Relaxed structures from a DFT study of the reaction O-H* + SiMe3(NMe2) → O-SiMe3* + HNMe2 (first ligand exchange) on hydroxylated monoclinic HfO2(-111), with 2.3 terminal OH, 2.3 bridging OH and 2.3 H2O per nm²

They can include metastable forms, forms that only their symmetry keeps from distorting, and reference structures, such as a clean host or a free molecule. Many lattices were held, and may come from another functional. Learned potentials proposed many of the starting structures, and made any amorphous part.

A slab (5 C, 39 H, 36 Hf, 1 N, 84 O and 1 Si atoms), relaxed in r2SCAN+rVV10 with the first 54 atoms held:
166
Lattice="11.8704 0 0 -4.9449 11.0328 0 0 0 30" pbc="T T F"
H 5.781 0.335 6.001
H 0.175 4.016 6.002
H 6.436 7.677 6
H 2.74 1.61 6.149
H 3.403 8.965 6.148
O 3.085 2.509 6.249
H 2.27 3.106 6.204
H 9.008 5.277 6.155
O -2.521 6.178 6.25
H 8.532 6.772 6.204
O 3.746 9.864 6.249
H 2.93 10.46 6.204
O 6.57 0.337 6.549
O 7.226 7.679 6.548
O 0.964 4.016 6.55
H 7.351 2.435 6.778
H 1.745 6.111 6.779
H -3.86 9.795 6.774
O 7.866 3.129 7.224
O 2.26 6.805 7.224
O -3.345 10.486 7.223
O 10.631 0.476 7.784
O 5.026 4.154 7.785
O -0.58 7.831 7.784
O 4.208 0.469 7.934
O -1.398 4.146 7.936
O 4.867 7.824 7.936
Hf 9.511 2.274 8.338
Hf 3.906 5.952 8.338
Hf -1.699 9.63 8.337
Hf 3.778 2.548 8.42
Hf -1.828 6.225 8.42
Hf 4.438 9.903 8.42
O 8.237 0.675 8.486
O 2.632 4.353 8.487
O -2.974 8.031 8.483
Hf 6.253 0.118 8.598
O 1.75 1.951 8.561
Hf 0.649 3.796 8.598
O 8.016 5.628 8.565
Hf 6.913 7.473 8.598
O 2.41 9.307 8.561
Hf 0.501 0.396 8.9
Hf 6.766 4.074 8.9
Hf 1.161 7.751 8.899
O 5.815 2.093 9.198
O 0.21 5.771 9.199
O 6.476 9.449 9.198
O -0.583 2.231 9.48
O 5.682 5.909 9.48
O 0.077 9.586 9.479
O 8.479 3.11 9.806
O 2.873 6.789 9.806
O -2.731 10.466 9.805
O 3.738 2.847 10.458
O -1.866 6.526 10.462
O 4.4 10.199 10.457
O 6.616 0.163 10.835
O 1.01 3.843 10.838
O 7.279 7.52 10.838
O 0.206 0.29 11.022
O 6.471 3.97 11.021
O 0.866 7.646 11.022
Hf 5.46 1.996 11.356
Hf -0.147 5.677 11.365
Hf 6.125 9.349 11.356
O 4.206 0.415 11.609
Hf -0.265 2.294 11.614
O -1.4 4.092 11.608
Hf 6.001 5.973 11.613
O 4.865 7.77 11.605
Hf 0.395 9.648 11.613
O 9.644 1.684 11.809
Hf 8.509 3.485 11.807
O 4.039 5.364 11.81
Hf 2.903 7.162 11.81
O -1.567 9.041 11.808
Hf -2.702 10.84 11.81
Hf 8.392 0.098 12.034
Hf 2.785 3.78 12.037
Hf -2.813 7.455 12.049
O 1.769 1.807 12.392
O 8.034 5.486 12.393
O 2.427 9.163 12.393
O 7.23 1.934 12.568
O 1.627 5.613 12.575
O -3.977 9.29 12.576
O 4.513 2.935 12.934
O 5.174 10.282 12.935
O -1.09 6.612 12.951
O -0.249 2.638 13.626
O 6.016 6.323 13.626
O 0.401 9.979 13.626
O 8.824 3.538 13.93
O 3.218 7.221 13.94
O -2.385 10.902 13.94
O 8.037 -0.001 14.177
O 2.432 3.672 14.184
O -3.173 7.355 14.199
Hf 1.475 1.705 14.522
Hf 7.741 5.379 14.516
Hf 2.132 9.06 14.523
Hf 7.589 1.968 14.78
Hf 1.982 5.643 14.798
Hf -3.62 9.326 14.796
O 0.231 0.142 14.867
O 5.598 1.421 14.88
O 6.5 3.816 14.87
O -0.003 5.092 14.896
O 0.901 7.492 14.905
O 6.265 8.772 14.906
Hf 4.464 3.224 14.967
Hf -1.133 6.91 15.009
Hf 5.125 10.581 14.967
Hf -1.279 3.505 15.089
Hf 4.986 7.182 15.09
Hf -0.614 10.856 15.094
O 9.625 1.626 15.477
O 4.03 5.303 15.474
O -1.584 8.987 15.493
O 3.221 1.625 15.636
O 9.472 5.286 15.617
O 3.883 8.985 15.623
O 0.38 2.664 16.188
O 6.642 6.336 16.193
O 1.081 10.069 16.158
H 1.593 10.814 16.535
H 0.898 3.383 16.604
H 7.159 7.046 16.617
O 7.249 1.648 16.832
O 1.67 5.284 16.837
O -3.952 9.066 16.85
O -0.55 6.725 17.15
H 11.112 0.478 17.231
H 5.959 2.628 17.186
O 5.163 3.249 17.15
H 5.542 4.139 17.223
H 0.298 6.195 17.186
H 6.614 10.008 17.194
O 5.806 10.614 17.153
H 8.057 1.644 17.356
H 2.478 5.278 17.36
H -3.139 9.088 17.365
H 2.226 7.878 17.745
H -0.445 7.503 17.776
H -1.389 10.096 18.217
H 2.607 9.432 18.473
H 0.322 10.357 18.566
C 2.454 8.373 18.694
C -0.6 9.933 18.966
H 3.409 7.98 19.062
H -2.513 8.143 19.203
N -0.436 8.504 19.225
H 0.728 5.631 19.465
C -1.642 7.953 19.843
Si 1.115 8.045 19.943
H -0.885 10.487 19.873
H -1.552 6.871 19.954
C 1.038 6.222 20.331
H 2.034 5.873 20.624
H -1.854 8.397 20.828
H 0.361 5.997 21.159
H 1.492 10.096 21.302
C 1.418 9.024 21.507
H 2.355 8.717 21.982
H 0.617 8.878 22.238

A slab (3 C, 32 H, 36 Hf, 84 O and 1 Si atoms), relaxed in r2SCAN+rVV10 with the first 54 atoms held:
156
Lattice="11.8704 0 0 -4.9449 11.0328 0 0 0 30" pbc="T T F"
H 5.781 0.335 6.001
H 0.175 4.016 6.002
H 6.436 7.677 6
H 2.74 1.61 6.149
H 3.403 8.965 6.148
O 3.085 2.509 6.249
H 2.27 3.106 6.204
H 9.008 5.277 6.155
H 8.532 6.772 6.204
O 3.746 9.864 6.249
H 2.931 10.46 6.204
O -2.521 6.178 6.25
O 6.57 0.337 6.549
O 7.226 7.679 6.548
O 0.965 4.016 6.55
H 7.351 2.435 6.778
H 1.745 6.111 6.779
H -3.86 9.795 6.774
O 7.866 3.129 7.224
O 2.26 6.805 7.224
O -3.345 10.486 7.223
O 10.631 0.476 7.784
O 5.025 4.154 7.785
O -0.58 7.831 7.784
O 4.208 0.469 7.934
O -1.397 4.146 7.936
O 4.867 7.824 7.936
Hf 9.511 2.274 8.338
Hf 3.906 5.952 8.338
Hf -1.699 9.63 8.337
Hf 3.778 2.548 8.42
Hf -1.828 6.225 8.42
Hf 4.438 9.903 8.42
O 8.237 0.675 8.486
O 2.632 4.353 8.487
O -2.974 8.031 8.483
Hf 6.253 0.118 8.598
O 1.75 1.951 8.561
Hf 0.649 3.796 8.598
O 8.016 5.628 8.565
Hf 6.913 7.473 8.598
O 2.41 9.307 8.561
Hf 0.501 0.396 8.899
Hf 6.766 4.074 8.9
Hf 1.161 7.751 8.899
O 5.815 2.093 9.198
O 0.21 5.771 9.199
O 6.476 9.449 9.198
O -0.583 2.231 9.48
O 5.682 5.909 9.48
O 0.077 9.586 9.479
O 8.479 3.11 9.806
O 2.873 6.789 9.806
O -2.731 10.466 9.805
O 3.739 2.859 10.461
O -1.86 6.533 10.455
O 4.403 10.209 10.455
O 6.618 0.167 10.833
O 1.017 3.845 10.838
O 7.278 7.52 10.835
O 0.207 0.295 11.021
O 6.469 3.97 11.022
O 0.865 7.645 11.024
Hf 5.458 1.999 11.354
Hf -0.136 5.671 11.355
Hf 6.122 9.351 11.355
O 4.203 0.414 11.585
Hf -0.265 2.299 11.614
O -1.401 4.089 11.577
Hf 5.997 5.975 11.618
O 4.863 7.769 11.594
Hf 0.397 9.651 11.612
O 9.651 1.686 11.825
Hf 8.511 3.488 11.806
O 4.04 5.364 11.821
Hf 2.902 7.161 11.815
O -1.559 9.037 11.83
Hf -2.7 10.844 11.806
Hf 8.392 0.102 12.033
Hf -2.818 7.452 12.031
Hf 2.782 3.785 12.053
O 1.769 1.814 12.39
O 8.032 5.488 12.383
O 2.434 9.164 12.386
O 7.234 1.939 12.568
O 1.628 5.614 12.586
O -3.976 9.294 12.565
O 4.501 2.919 12.941
O -1.112 6.553 12.937
O 5.168 10.274 12.933
O -0.225 2.695 13.629
O 6.023 6.344 13.63
O 0.432 10.043 13.614
O 8.848 3.554 13.93
O -2.374 10.919 13.93
O 3.239 7.235 13.953
O 8.043 0.004 14.18
O 2.422 3.689 14.217
O -3.168 7.363 14.179
Hf 1.488 1.709 14.511
Hf 7.752 5.388 14.507
Hf 2.141 9.07 14.51
O 0.865 7.519 14.736
O 0.231 0.146 14.809
Hf 7.604 1.976 14.782
O 6.514 3.819 14.841
Hf 2.007 5.686 14.835
Hf -3.616 9.336 14.781
O 5.618 1.42 14.908
O 6.269 8.776 14.916
Hf 4.479 3.231 14.97
O 0.042 5.103 15.038
Hf -1.137 6.918 14.958
Hf 5.13 10.585 14.964
Hf -1.269 3.515 15.099
Hf 4.999 7.185 15.118
Hf -0.61 10.874 15.083
O 4.065 5.274 15.432
O -1.578 8.998 15.446
O 9.642 1.638 15.459
O 3.22 1.629 15.64
O -2.378 5.307 15.619
O 3.883 8.997 15.629
O 0.353 2.573 16.211
O 6.694 6.333 16.171
O 1.032 9.999 16.189
H 7.2 7.03 16.625
H 1.554 10.696 16.629
O 7.288 1.688 16.832
H 0.893 3.147 16.771
O -3.928 9.114 16.836
O 1.854 5.991 16.875
O 5.198 3.198 17.135
H 0.421 6.631 17.101
O -0.483 7.094 17.098
O 5.839 10.654 17.129
H 11.15 0.519 17.188
H 6.016 2.594 17.162
H -0.271 8.037 17.174
H 6.645 10.043 17.179
H 5.542 4.091 17.283
H 8.084 1.69 17.373
H -3.135 9.12 17.381
H 5.002 6.103 17.854
H 4.182 7.681 17.95
H 3.025 3.442 18.171
Si 2.539 5.89 18.366
C 4.237 6.672 18.386
C 2.55 4.101 18.903
H 1.52 3.759 19.067
H 1.458 7.93 19.294
H 4.592 6.805 19.414
H 0.471 6.502 19.632
C 1.499 6.871 19.571
H 3.084 3.963 19.849
H 1.934 6.815 20.574

A slab (3 C, 32 H, 36 Hf, 84 O and 1 Si atoms), relaxed in r2SCAN+rVV10 with the first 54 atoms held:
156
Lattice="11.8704 0 0 -4.9449 11.0328 0 0 0 30" pbc="T T F"
H 5.781 0.335 6.001
H 0.175 4.016 6.002
H 6.436 7.677 6
H 2.74 1.61 6.149
H 3.403 8.965 6.148
O 3.085 2.509 6.249
H 2.27 3.106 6.204
H 9.008 5.277 6.155
H 8.532 6.772 6.204
O 3.746 9.864 6.249
H 2.931 10.46 6.204
O -2.521 6.178 6.25
O 6.57 0.337 6.549
O 7.226 7.679 6.548
O 0.965 4.016 6.55
H 7.351 2.435 6.778
H 1.745 6.111 6.779
H -3.86 9.795 6.774
O 7.866 3.129 7.224
O 2.26 6.805 7.224
O -3.345 10.486 7.223
O 10.631 0.476 7.784
O 5.025 4.154 7.785
O -0.58 7.831 7.784
O 4.208 0.469 7.934
O -1.397 4.146 7.936
O 4.867 7.824 7.936
Hf 9.511 2.274 8.338
Hf 3.906 5.952 8.338
Hf -1.699 9.63 8.337
Hf 3.778 2.548 8.42
Hf -1.828 6.225 8.42
Hf 4.438 9.903 8.42
O 8.237 0.675 8.486
O 2.632 4.353 8.487
O -2.974 8.031 8.483
Hf 6.253 0.118 8.598
O 1.75 1.951 8.561
Hf 0.649 3.796 8.598
O 8.016 5.628 8.565
Hf 6.913 7.473 8.598
O 2.41 9.307 8.561
Hf 0.501 0.396 8.899
Hf 6.766 4.074 8.9
Hf 1.161 7.751 8.899
O 5.815 2.093 9.198
O 0.21 5.771 9.199
O 6.476 9.449 9.198
O -0.583 2.231 9.48
O 5.682 5.909 9.48
O 0.077 9.586 9.479
O 8.479 3.11 9.806
O 2.873 6.789 9.806
O -2.731 10.466 9.805
O 3.738 2.855 10.464
O -1.861 6.529 10.456
O 4.402 10.207 10.454
O 6.616 0.168 10.834
O 1.015 3.845 10.839
O 7.278 7.519 10.837
O 0.207 0.294 11.02
O 6.469 3.969 11.022
O 0.865 7.643 11.024
Hf 5.456 1.999 11.357
Hf -0.137 5.67 11.354
Hf 6.122 9.35 11.355
O 4.203 0.414 11.594
Hf -0.266 2.298 11.614
O -1.401 4.089 11.586
Hf 5.997 5.974 11.62
O 4.865 7.769 11.599
Hf 0.398 9.648 11.61
O 9.648 1.687 11.823
Hf 8.509 3.49 11.807
O 4.038 5.363 11.815
Hf 2.904 7.16 11.815
O -1.562 9.037 11.827
Hf -2.701 10.843 11.805
Hf 8.392 0.101 12.031
Hf -2.818 7.45 12.034
Hf 2.783 3.784 12.057
O 1.766 1.812 12.392
O 8.028 5.486 12.391
O 2.434 9.164 12.382
O 7.233 1.942 12.57
O 1.628 5.612 12.588
O -3.976 9.295 12.566
O 4.505 2.929 12.947
O -1.108 6.557 12.937
O 5.169 10.28 12.929
O -0.232 2.685 13.63
O 6.012 6.323 13.634
O 0.426 10.02 13.612
O 8.831 3.55 13.935
O 3.236 7.238 13.949
O -2.378 10.923 13.931
O 2.416 3.678 14.218
O -3.169 7.361 14.176
O 3.096 11.03 14.175
Hf 1.486 1.708 14.515
Hf 7.741 5.388 14.524
Hf 2.141 9.063 14.508
O 0.865 7.514 14.742
O 0.229 0.145 14.822
Hf 7.596 1.968 14.78
Hf 2.005 5.683 14.823
Hf -3.622 9.334 14.778
O 5.612 1.406 14.87
O 6.512 3.809 14.912
O 6.262 8.778 14.895
Hf 4.489 3.238 14.981
O 0.037 5.096 15.031
Hf -1.138 6.914 14.959
Hf 5.125 10.581 14.962
Hf -1.278 3.512 15.095
Hf 4.999 7.181 15.125
Hf -0.611 10.866 15.072
O 4.051 5.271 15.41
O -1.584 8.997 15.447
O 9.632 1.635 15.463
O -2.378 5.307 15.618
O 3.882 8.993 15.632
O 3.214 1.626 15.664
O 0.34 2.576 16.215
O 6.711 6.374 16.151
O 1.029 10.002 16.186
H 7.21 7.077 16.606
H 1.559 10.704 16.611
O 7.271 1.624 16.828
H 0.864 3.179 16.758
O -3.942 9.093 16.832
O 1.849 5.974 16.87
H 0.432 6.629 17.101
O -0.472 7.095 17.1
O 5.828 10.638 17.133
H 11.144 0.5 17.191
H 6.027 2.516 17.157
O 5.152 3.045 17.161
H -0.254 8.039 17.164
H 6.629 10.022 17.18
H 8.068 1.651 17.367
H -3.148 9.086 17.375
H 4.53 2.524 17.681
H 5.008 5.809 17.818
H 2.685 3.341 17.93
H 4.322 7.467 17.905
Si 2.564 5.798 18.337
C 4.308 6.457 18.347
C 2.484 3.979 18.799
H 1.484 3.723 19.168
H 4.674 6.579 19.372
H 1.611 7.836 19.389
H 3.2 3.712 19.582
H 0.532 6.456 19.632
C 1.581 6.762 19.602
H 2.001 6.618 20.603

A slab (3 C, 32 H, 36 Hf, 84 O and 1 Si atoms), relaxed in r2SCAN+rVV10 with the first 54 atoms held:
156
Lattice="11.8704 0 0 -4.9449 11.0328 0 0 0 30" pbc="T T F"
H 5.781 0.335 6.001
H 0.175 4.016 6.002
H 6.436 7.677 6
H 2.74 1.61 6.149
H 3.403 8.965 6.148
O 3.085 2.509 6.249
H 2.27 3.106 6.204
H 9.008 5.277 6.155
H 8.532 6.772 6.204
O 3.746 9.864 6.249
H 2.931 10.46 6.204
O -2.521 6.178 6.25
O 6.57 0.337 6.549
O 7.226 7.679 6.548
O 0.965 4.016 6.55
H 7.351 2.435 6.778
H 1.745 6.111 6.779
H -3.86 9.795 6.774
O 7.866 3.129 7.224
O 2.26 6.805 7.224
O -3.345 10.486 7.223
O 10.631 0.476 7.784
O 5.025 4.154 7.785
O -0.58 7.831 7.784
O 4.208 0.469 7.934
O -1.397 4.146 7.936
O 4.867 7.824 7.936
Hf 9.511 2.274 8.338
Hf 3.906 5.952 8.338
Hf -1.699 9.63 8.337
Hf 3.778 2.548 8.42
Hf -1.828 6.225 8.42
Hf 4.438 9.903 8.42
O 8.237 0.675 8.486
O 2.632 4.353 8.487
O -2.974 8.031 8.483
Hf 6.253 0.118 8.598
O 1.75 1.951 8.561
Hf 0.649 3.796 8.598
O 8.016 5.628 8.565
Hf 6.913 7.473 8.598
O 2.41 9.307 8.561
Hf 0.501 0.396 8.899
Hf 6.766 4.074 8.9
Hf 1.161 7.751 8.899
O 5.815 2.093 9.198
O 0.21 5.771 9.199
O 6.476 9.449 9.198
O -0.583 2.231 9.48
O 5.682 5.909 9.48
O 0.077 9.586 9.479
O 8.479 3.11 9.806
O 2.873 6.789 9.806
O -2.731 10.466 9.805
O 3.743 2.862 10.457
O -1.863 6.535 10.458
O 4.406 10.216 10.456
O 6.621 0.165 10.839
O 1.014 3.85 10.833
O 7.281 7.523 10.836
O 0.203 0.293 11.024
O 6.472 3.973 11.021
O 0.864 7.648 11.021
Hf 5.461 2 11.355
Hf -0.141 5.675 11.353
Hf 6.122 9.348 11.354
O 4.203 0.419 11.583
Hf -0.263 2.299 11.615
O -1.407 4.092 11.57
Hf 5.999 5.98 11.614
O 4.862 7.763 11.565
Hf 0.391 9.653 11.62
Hf 8.511 3.49 11.807
O 4.048 5.37 11.837
Hf 2.904 7.168 11.813
O -1.567 9.044 11.822
Hf -2.703 10.853 11.804
O 9.655 1.678 11.852
Hf 8.393 0.09 12.038
Hf 2.784 3.787 12.041
Hf -2.818 7.459 12.041
O 1.775 1.824 12.382
O 8.023 5.491 12.39
O 2.422 9.163 12.393
O 7.235 1.941 12.572
O 1.629 5.623 12.574
O -3.977 9.294 12.572
O 4.513 2.934 12.933
O -1.102 6.582 12.938
O 5.129 10.185 12.948
O -0.215 2.74 13.607
O 6.049 6.407 13.638
O 0.416 10.022 13.629
O 8.831 3.576 13.929
O 3.256 7.239 13.947
O -2.355 10.923 13.913
O 8.047 0.008 14.185
O 2.441 3.698 14.191
O -3.174 7.373 14.191
Hf 1.476 1.712 14.507
Hf 7.756 5.401 14.517
Hf 2.146 9.076 14.521
O 0.164 0.183 14.568
Hf 7.588 1.979 14.774
Hf 2.007 5.668 14.807
O 0.905 7.51 14.825
Hf -3.595 9.386 14.761
O 5.604 1.417 14.882
O 6.51 3.821 14.879
Hf 4.473 3.232 14.962
O 0.026 5.11 14.958
Hf -1.125 6.919 14.965
Hf 5.144 10.608 14.971
Hf -1.271 3.533 15.076
Hf 5.012 7.2 15.123
O 6.341 8.813 15.133
Hf -0.625 10.87 15.103
O -1.562 8.946 15.436
O 9.621 1.665 15.456
O 4.053 5.321 15.486
O 3.228 1.65 15.595
O -2.382 5.318 15.635
O 3.896 8.991 15.635
O 0.351 2.615 16.183
O 6.69 6.3 16.193
O 1.042 10.022 16.191
O -3.524 10.287 16.645
H 1.558 10.745 16.602
H 0.883 3.267 16.669
O 7.242 1.593 16.819
O 1.702 5.514 16.865
H 6.91 10.621 17.04
H 10.906 0.831 17.128
O -0.44 6.964 17.144
O 5.919 10.895 17.074
H 5.905 2.458 17.17
O 5.086 3.056 17.157
H 0.395 6.385 17.183
H -0.115 7.873 17.239
H -2.947 9.878 17.296
H 8.026 1.585 17.378
H 2.493 5.565 17.41
H 5.4 3.916 17.459
H 7.552 3.827 17.744
Si 6.921 6.266 17.832
H -2.963 7.726 17.938
H 4.691 7.308 18.216
H 8.874 4.864 18.263
H 7.424 8.648 18.315
C 7.796 4.7 18.354
H 4.554 5.552 18.373
C 7.937 7.693 18.446
C 5.205 6.407 18.583
H 7.576 4.455 19.399
H 8.136 7.555 19.514
H 5.264 6.512 19.671

A slab (3 C, 32 H, 36 Hf, 84 O and 1 Si atoms), relaxed in r2SCAN+rVV10 with the first 54 atoms held:
156
Lattice="11.8704 0 0 -4.9449 11.0328 0 0 0 30" pbc="T T F"
H 5.781 0.335 6.001
H 0.175 4.016 6.002
H 6.436 7.677 6
H 2.74 1.61 6.149
H 3.403 8.965 6.148
O 3.085 2.509 6.249
H 2.27 3.106 6.204
H 9.008 5.277 6.155
H 8.532 6.772 6.204
O 3.746 9.864 6.249
H 2.93 10.46 6.204
O -2.521 6.178 6.25
O 6.57 0.337 6.549
O 7.226 7.679 6.548
O 0.964 4.016 6.55
H 7.351 2.435 6.778
H 1.745 6.111 6.779
H -3.86 9.795 6.774
O 7.866 3.129 7.224
O 2.26 6.805 7.224
O -3.345 10.486 7.223
O 10.631 0.476 7.784
O 5.026 4.154 7.785
O -0.58 7.831 7.784
O 4.208 0.469 7.934
O -1.398 4.146 7.936
O 4.867 7.824 7.936
Hf 9.511 2.274 8.338
Hf 3.906 5.952 8.338
Hf -1.699 9.63 8.337
Hf 3.778 2.548 8.42
Hf -1.828 6.225 8.42
Hf 4.438 9.903 8.42
O 8.237 0.675 8.486
O 2.632 4.353 8.487
O -2.974 8.031 8.483
Hf 6.253 0.118 8.598
O 1.75 1.951 8.561
Hf 0.649 3.796 8.598
O 8.016 5.628 8.565
Hf 6.913 7.473 8.598
O 2.41 9.307 8.561
Hf 0.501 0.396 8.9
Hf 6.766 4.074 8.9
Hf 1.161 7.751 8.899
O 5.815 2.093 9.198
O 0.21 5.771 9.199
O 6.476 9.449 9.198
O -0.583 2.231 9.48
O 5.682 5.909 9.48
O 0.077 9.586 9.479
O 8.479 3.11 9.806
O 2.873 6.789 9.806
O -2.731 10.466 9.805
O 3.739 2.86 10.461
O -1.859 6.533 10.455
O 4.403 10.209 10.455
O 6.617 0.167 10.833
O 1.016 3.846 10.838
O 7.278 7.52 10.835
O 0.207 0.295 11.022
O 6.469 3.97 11.022
O 0.865 7.644 11.024
Hf 5.457 2 11.355
Hf -0.136 5.671 11.354
Hf 6.121 9.351 11.355
O 4.202 0.415 11.584
Hf -0.266 2.299 11.614
O -1.401 4.089 11.578
Hf 5.997 5.976 11.62
O 4.862 7.77 11.595
Hf 0.397 9.651 11.612
O 9.651 1.687 11.826
Hf 8.51 3.488 11.806
O 4.04 5.365 11.822
Hf 2.902 7.16 11.815
O -1.559 9.037 11.831
Hf -2.701 10.844 11.806
Hf 8.392 0.103 12.033
Hf -2.818 7.452 12.031
Hf 2.781 3.786 12.054
O 1.768 1.815 12.389
O 8.031 5.488 12.383
O 2.433 9.164 12.386
O 7.233 1.941 12.568
O 1.628 5.615 12.588
O -3.976 9.294 12.565
O 4.499 2.918 12.942
O -1.113 6.551 12.937
O 5.167 10.274 12.932
O -0.225 2.697 13.629
O 6.022 6.345 13.632
O 0.431 10.045 13.614
O 8.847 3.554 13.93
O -2.374 10.92 13.929
O 3.24 7.235 13.955
O 8.042 0.007 14.178
O 2.421 3.689 14.218
O -3.168 7.364 14.178
Hf 1.489 1.709 14.51
Hf 7.752 5.388 14.507
Hf 2.139 9.071 14.509
O 0.863 7.52 14.732
O 0.231 0.147 14.808
Hf 7.603 1.977 14.783
O 6.513 3.82 14.841
Hf 2.008 5.688 14.836
Hf -3.617 9.336 14.782
O 5.617 1.421 14.911
O 6.269 8.776 14.919
Hf 4.478 3.231 14.971
O 0.044 5.103 15.045
Hf -1.137 6.918 14.958
Hf 5.129 10.588 14.964
Hf -1.269 3.515 15.1
Hf 4.999 7.186 15.123
Hf -0.611 10.874 15.083
O 4.063 5.273 15.434
O -1.578 9 15.447
O 9.642 1.638 15.461
O 3.219 1.629 15.641
O -2.377 5.307 15.617
O 3.881 9.002 15.626
O 0.353 2.572 16.212
O 6.699 6.332 16.169
O 1.033 9.999 16.188
H 7.204 7.03 16.623
H 1.555 10.696 16.627
O 7.288 1.691 16.833
H 0.892 3.147 16.769
O -3.929 9.116 16.837
O 1.857 6.012 16.877
O 5.196 3.199 17.138
H 0.423 6.636 17.097
O -0.486 7.091 17.096
O 5.838 10.652 17.128
H 11.147 0.516 17.19
H 6.014 2.593 17.164
H -0.283 8.036 17.177
H 6.645 10.041 17.177
H 5.542 4.091 17.286
H 8.084 1.693 17.376
H -3.137 9.126 17.383
H 5.009 6.168 17.823
H 4.191 7.757 17.841
H 3.093 3.549 18.289
C 4.253 6.772 18.329
Si 2.555 5.987 18.366
C 2.589 4.226 18.985
H 1.564 3.869 19.14
H 1.48 8.066 19.213
H 4.62 6.962 19.342
C 1.526 7.02 19.537
H 0.5 6.652 19.629
H 3.104 4.142 19.948
H 1.976 7.009 20.536

A slab (3 C, 32 H, 36 Hf, 84 O and 1 Si atoms), relaxed in r2SCAN+rVV10 with the first 54 atoms held:
156
Lattice="11.8704 0 0 -4.9449 11.0328 0 0 0 30" pbc="T T F"
H 5.781 0.335 6.001
H 0.175 4.016 6.002
H 6.436 7.677 6
H 2.74 1.61 6.149
H 3.403 8.965 6.148
O 3.085 2.509 6.249
H 2.27 3.106 6.204
H 9.008 5.277 6.155
H 8.532 6.772 6.204
O 3.746 9.864 6.249
H 2.931 10.46 6.204
O -2.521 6.178 6.25
O 6.57 0.337 6.549
O 7.226 7.679 6.548
O 0.965 4.016 6.55
H 7.351 2.435 6.778
H 1.745 6.111 6.779
H -3.86 9.795 6.774
O 7.866 3.129 7.224
O 2.26 6.805 7.224
O -3.345 10.486 7.223
O 10.631 0.476 7.784
O 5.025 4.154 7.785
O -0.58 7.831 7.784
O 4.208 0.469 7.934
O -1.397 4.146 7.936
O 4.867 7.824 7.936
Hf 9.511 2.274 8.338
Hf 3.906 5.952 8.338
Hf -1.699 9.63 8.337
Hf 3.778 2.548 8.42
Hf -1.828 6.225 8.42
Hf 4.438 9.903 8.42
O 8.237 0.675 8.486
O 2.632 4.353 8.487
O -2.974 8.031 8.483
Hf 6.253 0.118 8.598
O 1.75 1.951 8.561
Hf 0.649 3.796 8.598
O 8.016 5.628 8.565
Hf 6.913 7.473 8.598
O 2.41 9.307 8.561
Hf 0.501 0.396 8.899
Hf 6.766 4.074 8.9
Hf 1.161 7.751 8.899
O 5.815 2.093 9.198
O 0.21 5.771 9.199
O 6.476 9.449 9.198
O -0.583 2.231 9.48
O 5.682 5.909 9.48
O 0.077 9.586 9.479
O 8.479 3.11 9.806
O 2.873 6.789 9.806
O -2.731 10.466 9.805
O 3.741 2.857 10.465
O -1.862 6.531 10.458
O 4.402 10.208 10.455
O 6.616 0.17 10.837
O 1.015 3.844 10.838
O 7.279 7.518 10.836
O 0.206 0.294 11.022
O 6.47 3.97 11.023
O 0.864 7.644 11.024
Hf 5.455 2.001 11.365
Hf -0.139 5.672 11.357
Hf 6.123 9.35 11.355
O 4.202 0.415 11.594
Hf -0.265 2.299 11.612
O -1.402 4.091 11.584
Hf 6 5.973 11.616
O 4.866 7.769 11.6
Hf 0.397 9.65 11.612
O 9.648 1.689 11.827
Hf 8.51 3.493 11.808
O 4.041 5.365 11.819
Hf 2.903 7.162 11.811
O -1.561 9.037 11.826
Hf -2.701 10.841 11.806
Hf 8.392 0.102 12.032
Hf -2.817 7.449 12.04
Hf 2.789 3.782 12.056
O 1.769 1.813 12.389
O 8.03 5.488 12.395
O 2.434 9.165 12.382
O 7.234 1.943 12.572
O 1.628 5.611 12.578
O -3.977 9.29 12.566
O -1.108 6.563 12.945
O 5.166 10.276 12.931
O 4.507 2.927 12.961
O -0.231 2.694 13.624
O 6.019 6.322 13.63
O 0.429 10.029 13.614
O 8.831 3.56 13.937
O 3.233 7.234 13.94
O -2.379 10.91 13.926
O 8.041 0 14.18
O 2.43 3.684 14.217
O -3.171 7.36 14.188
Hf 1.483 1.707 14.506
Hf 7.741 5.39 14.533
Hf 2.14 9.066 14.509
O 0.227 0.148 14.813
Hf 7.599 1.976 14.775
Hf 2.001 5.673 14.804
O 0.87 7.516 14.755
Hf -3.617 9.336 14.78
O 5.616 1.414 14.895
O 6.505 3.817 14.899
O 6.266 8.784 14.905
Hf 4.484 3.236 15.013
O 0.031 5.104 15.014
Hf -1.132 6.916 14.977
Hf 5.126 10.584 14.963
Hf -1.276 3.517 15.095
Hf 5.001 7.186 15.102
Hf -0.613 10.87 15.077
O 9.634 1.639 15.456
O 4.04 5.3 15.466
O -1.578 8.997 15.456
O 3.206 1.614 15.633
O 9.489 5.309 15.633
O 3.881 8.986 15.636
O 0.341 2.582 16.2
O 6.676 6.379 16.175
O 1.029 9.998 16.189
H 7.19 7.087 16.604
H 1.554 10.691 16.63
H 0.866 3.187 16.742
O 7.289 1.686 16.83
O -3.931 9.123 16.835
O 1.773 5.801 16.867
H 6.039 2.519 17.109
O -0.437 7.086 17.126
O 5.839 10.672 17.128
H 11.149 0.538 17.165
O 5.126 2.994 17.168
H 0.441 6.57 17.182
H -0.174 8.019 17.168
H 6.645 10.063 17.178
H 8.086 1.739 17.367
H 2.581 5.895 17.38
H -3.131 9.108 17.369
H 2.259 2.067 18.082
H 2.29 3.845 18.122
C 2.641 2.936 18.624
Si 4.494 2.871 18.714
H 4.682 0.406 18.773
H 4.873 5.244 19.287
C 5.042 1.228 19.401
H 6.132 1.151 19.447
H 2.213 2.933 19.631
C 5.161 4.283 19.724
H 6.254 4.259 19.767
H 4.65 1.069 20.411
H 4.782 4.252 20.75
